Relaxed structures: Pm-3m NiAl(110) on C2/m Al2O3(100)

6 cells of NiAl(110) on 4 of Al2O3(100), with [001] along [001]; the film is strained by −1.8% and −4.2% in the plane and +1.4% along its normal. The learned potential PET-MAD placed the film on the substrate, for up to three pairs of terminations. DFT then relaxed up to 6 Å on each side of the interface, with the rest of the substrate held and the rest of the film rigid, and the same atoms of each slab alone.

The interface (100 Al, 36 Ni and 96 O atoms), relaxed in r2SCAN+rVV10:
232
Lattice="0 5.6097 0 -11.6114 0 0 0 0 48" pbc="T T F"
O -10.16 1.139 7.085
O -7.257 1.139 7.085
O -4.354 1.139 7.085
O -1.451 1.139 7.085
O -10.161 4.311 7.109
O -7.258 4.311 7.109
O -4.355 4.311 7.109
O -1.452 4.311 7.109
Al -8.708 5.534 7.343
Al -5.805 5.534 7.343
Al -2.902 5.534 7.343
Al 0 5.534 7.343
Al -10.159 2.719 7.923
Al -7.256 2.719 7.923
Al -4.354 2.719 7.923
Al -1.451 2.719 7.923
O -8.708 2.703 8.938
O -5.805 2.703 8.938
O -2.902 2.703 8.938
O 0.001 2.703 8.938
O -8.708 5.559 9.162
O -5.805 5.559 9.162
O -2.902 5.559 9.162
O 0.001 5.559 9.162
Al -10.159 5.522 10.129
Al -7.256 5.522 10.129
Al -4.354 5.522 10.129
Al -1.451 5.522 10.129
Al -8.708 2.798 10.82
Al -5.805 2.798 10.82
Al -2.902 2.798 10.82
Al 0.001 2.798 10.82
O -10.159 3.965 10.912
O -7.256 3.965 10.912
O -4.354 3.965 10.912
O -1.451 3.965 10.912
O -10.159 1.454 11.018
O -7.256 1.454 11.018
O -4.353 1.454 11.018
O -1.451 1.454 11.018
O -8.709 2.636 12.766
O -5.806 2.636 12.766
O -2.903 2.636 12.766
O 0 2.636 12.766
O -8.709 0.106 12.894
O -5.806 0.106 12.894
O -2.903 0.106 12.894
O 0 0.106 12.894
Al -10.16 1.284 12.936
Al -7.257 1.284 12.936
Al -4.354 1.284 12.936
Al -1.451 1.284 12.936
Al -8.709 4.162 13.704
Al -5.806 4.162 13.704
Al -2.903 4.162 13.704
Al 0 4.162 13.704
O -10.16 4.113 14.686
O -7.257 4.113 14.686
O -4.354 4.113 14.686
O -1.451 4.113 14.686
O -10.16 1.406 14.795
O -7.257 1.406 14.795
O -4.354 1.406 14.795
O -1.451 1.406 14.795
Al -8.709 1.357 15.776
Al -5.806 1.357 15.776
Al -2.903 1.357 15.776
Al 0 1.357 15.776
Al -10.16 4.235 16.544
Al -7.257 4.235 16.544
Al -4.354 4.235 16.544
Al -1.451 4.235 16.544
O -8.709 5.413 16.586
O -5.806 5.413 16.586
O -2.903 5.413 16.586
O 0 5.413 16.586
O -8.709 2.883 16.714
O -5.806 2.883 16.714
O -2.903 2.883 16.714
O 0 2.883 16.714
O -10.16 4.061 18.468
O -7.257 4.061 18.468
O -4.354 4.061 18.468
O -1.451 4.061 18.468
O -10.16 1.531 18.596
O -7.257 1.531 18.596
O -4.354 1.531 18.596
O -1.451 1.531 18.596
Al -8.709 2.709 18.638
Al -5.806 2.709 18.638
Al -2.903 2.709 18.638
Al 0 2.709 18.638
Al -10.16 5.587 19.406
Al -7.257 5.587 19.406
Al -4.354 5.587 19.406
Al -1.451 5.587 19.406
O -8.709 5.538 20.387
O -5.806 5.538 20.387
O -2.903 5.538 20.387
O 0 5.538 20.387
O -8.709 2.831 20.496
O -5.806 2.831 20.496
O -2.903 2.831 20.496
O 0 2.831 20.496
Al -10.16 2.782 21.478
Al -7.257 2.782 21.478
Al -4.354 2.782 21.478
Al -1.451 2.782 21.478
Al -8.709 0.05 22.246
Al -5.806 0.05 22.246
Al -2.903 0.05 22.246
Al 0 0.05 22.246
O -10.16 1.228 22.288
O -7.257 1.228 22.288
O -4.354 1.228 22.288
O -1.451 1.228 22.288
O -10.16 4.308 22.416
O -7.257 4.308 22.416
O -4.354 4.308 22.416
O -1.451 4.308 22.416
O -8.68 5.476 24.152
O -5.777 5.494 24.201
O -2.932 5.494 24.201
O -0.029 5.476 24.152
O -8.679 2.961 24.252
O -5.776 2.951 24.33
O -2.933 2.951 24.33
O -0.029 2.961 24.252
Al -10.16 4.116 24.314
Al -7.241 4.131 24.346
Al -1.468 4.131 24.346
Al -4.354 4.143 24.375
Al -8.671 1.406 25.046
Al -0.037 1.406 25.046
Al -5.767 1.406 25.169
Al -2.941 1.406 25.169
O -10.16 1.375 25.929
O -7.243 1.373 26.079
O -1.465 1.373 26.079
O -10.16 4.235 26.128
O -4.354 1.374 26.244
O -7.231 4.235 26.209
O -1.477 4.235 26.209
O -4.354 4.234 26.312
Al -11.591 4.215 27.138
Al -8.729 4.215 27.138
Al -5.834 4.21 27.261
Al -2.874 4.21 27.261
Al -10.16 1.402 27.736
O -11.547 0.166 27.938
O -8.773 0.166 27.938
Al -7.388 1.403 27.929
Al -1.321 1.403 27.929
O -11.549 2.641 27.909
O -8.771 2.641 27.909
O -5.909 0.127 28.216
O -2.799 0.127 28.216
Al -4.354 1.403 28.202
O -5.903 2.669 28.187
O -2.805 2.669 28.187
Al -6.22 2.797 30.316
Al -2.488 2.797 30.316
Al -6.216 5.609 30.297
Al -2.492 5.609 30.297
Al -10.16 2.808 30.655
Al -10.16 5.599 30.653
Ni -8.167 1.399 30.765
Ni -4.354 1.4 30.842
Ni -0.541 1.399 30.765
Ni -8.171 4.204 30.817
Ni -0.537 4.204 30.817
Ni -4.354 4.202 30.9
Ni -10.159 1.398 32.73
Ni -6.28 1.398 32.697
Ni -2.428 1.398 32.697
Al -8.209 2.797 32.721
Al -0.498 2.797 32.721
Ni -6.281 4.203 32.696
Ni -2.427 4.203 32.696
Al -8.21 5.609 32.72
Al -0.498 5.609 32.72
Al -4.354 0.004 32.768
Al -4.354 2.792 32.77
Ni -10.159 4.203 32.751
Ni -8.217 1.398 34.759
Ni -4.354 1.398 34.802
Ni -0.49 1.398 34.759
Al -10.159 2.797 34.781
Al -6.289 2.801 34.759
Al -2.418 2.801 34.759
Ni -8.221 4.203 34.766
Ni -4.354 4.203 34.783
Ni -0.486 4.203 34.766
Al -10.159 5.609 34.781
Al -6.289 5.605 34.759
Al -2.418 5.605 34.759
Ni -10.159 1.398 36.835
Ni -6.289 1.398 36.835
Ni -2.418 1.398 36.835
Al -8.224 2.801 36.828
Al -4.354 2.801 36.828
Al -0.483 2.801 36.828
Ni -10.159 4.203 36.835
Ni -6.289 4.203 36.835
Ni -2.418 4.203 36.835
Al -8.224 5.605 36.828
Al -4.354 5.605 36.828
Al -0.483 5.605 36.828
Ni -8.225 1.398 38.834
Ni -4.354 1.398 38.834
Ni -0.484 1.398 38.834
Ni -8.225 4.202 38.834
Ni -4.354 4.202 38.834
Ni -0.484 4.202 38.834
Al -10.16 2.801 38.879
Al -6.289 2.801 38.879
Al -2.419 2.801 38.879
Al -10.16 5.606 38.879
Al -6.289 5.606 38.879
Al -2.419 5.606 38.879
Ni -10.162 1.398 40.822
Ni -6.291 1.398 40.822
Ni -2.421 1.398 40.822
Ni -10.162 4.203 40.822
Ni -6.291 4.203 40.822
Ni -2.421 4.203 40.822
Al -8.226 2.802 41.016
Al -4.355 2.802 41.016
Al -0.485 2.802 41.016
Al -8.226 5.607 41.016
Al -4.355 5.607 41.016
Al -0.485 5.607 41.016

The strained slab of Pm-3m NiAl(110) alone (36 Al and 36 Ni atoms), relaxed in r2SCAN+rVV10:
72
Lattice="0 5.6097 0 -11.6114 0 0 0 0 24" pbc="T T F"
Al -10.161 2.797 6.729
Al -6.29 2.797 6.729
Al -2.42 2.797 6.729
Al -10.161 5.602 6.729
Al -6.29 5.602 6.729
Al -2.42 5.602 6.729
Ni -8.226 1.395 6.987
Ni -4.355 1.395 6.987
Ni -0.485 1.395 6.987
Ni -8.226 4.2 6.987
Ni -4.355 4.2 6.987
Ni -0.485 4.2 6.987
Ni -10.161 1.395 8.92
Ni -6.29 1.395 8.92
Ni -2.42 1.395 8.92
Al -8.225 2.797 8.91
Al -4.355 2.797 8.91
Al -0.484 2.797 8.91
Ni -10.161 4.2 8.92
Ni -6.29 4.2 8.92
Ni -2.42 4.2 8.92
Al -8.225 5.602 8.91
Al -4.355 5.602 8.91
Al -0.484 5.602 8.91
Ni -8.225 1.395 10.957
Ni -4.354 1.395 10.957
Ni -0.484 1.395 10.957
Al -10.16 2.797 10.962
Al -6.29 2.797 10.962
Al -2.419 2.797 10.962
Ni -8.225 4.199 10.957
Ni -4.354 4.199 10.957
Ni -0.484 4.199 10.957
Al -10.16 5.602 10.962
Al -6.29 5.602 10.962
Al -2.419 5.602 10.962
Ni -10.16 1.394 13.022
Ni -6.289 1.394 13.022
Ni -2.419 1.394 13.022
Al -8.225 2.797 13.015
Al -4.354 2.797 13.015
Al -0.484 2.797 13.015
Ni -10.16 4.199 13.022
Ni -6.289 4.199 13.022
Ni -2.419 4.199 13.022
Al -8.225 5.602 13.015
Al -4.354 5.602 13.015
Al -0.484 5.602 13.015
Ni -8.225 1.394 15.02
Ni -4.355 1.394 15.02
Ni -0.484 1.394 15.02
Ni -8.225 4.199 15.02
Ni -4.355 4.199 15.02
Ni -0.484 4.199 15.02
Al -10.161 2.797 15.066
Al -6.29 2.797 15.066
Al -2.42 2.797 15.066
Al -10.161 5.602 15.066
Al -6.29 5.602 15.066
Al -2.42 5.602 15.066
Ni -10.162 1.395 17.009
Ni -6.292 1.395 17.009
Ni -2.421 1.395 17.009
Ni -10.162 4.2 17.009
Ni -6.292 4.2 17.009
Ni -2.421 4.2 17.009
Al -8.227 2.798 17.203
Al -4.356 2.798 17.203
Al -0.486 2.798 17.203
Al -8.227 5.603 17.203
Al -4.356 5.603 17.203
Al -0.486 5.603 17.203
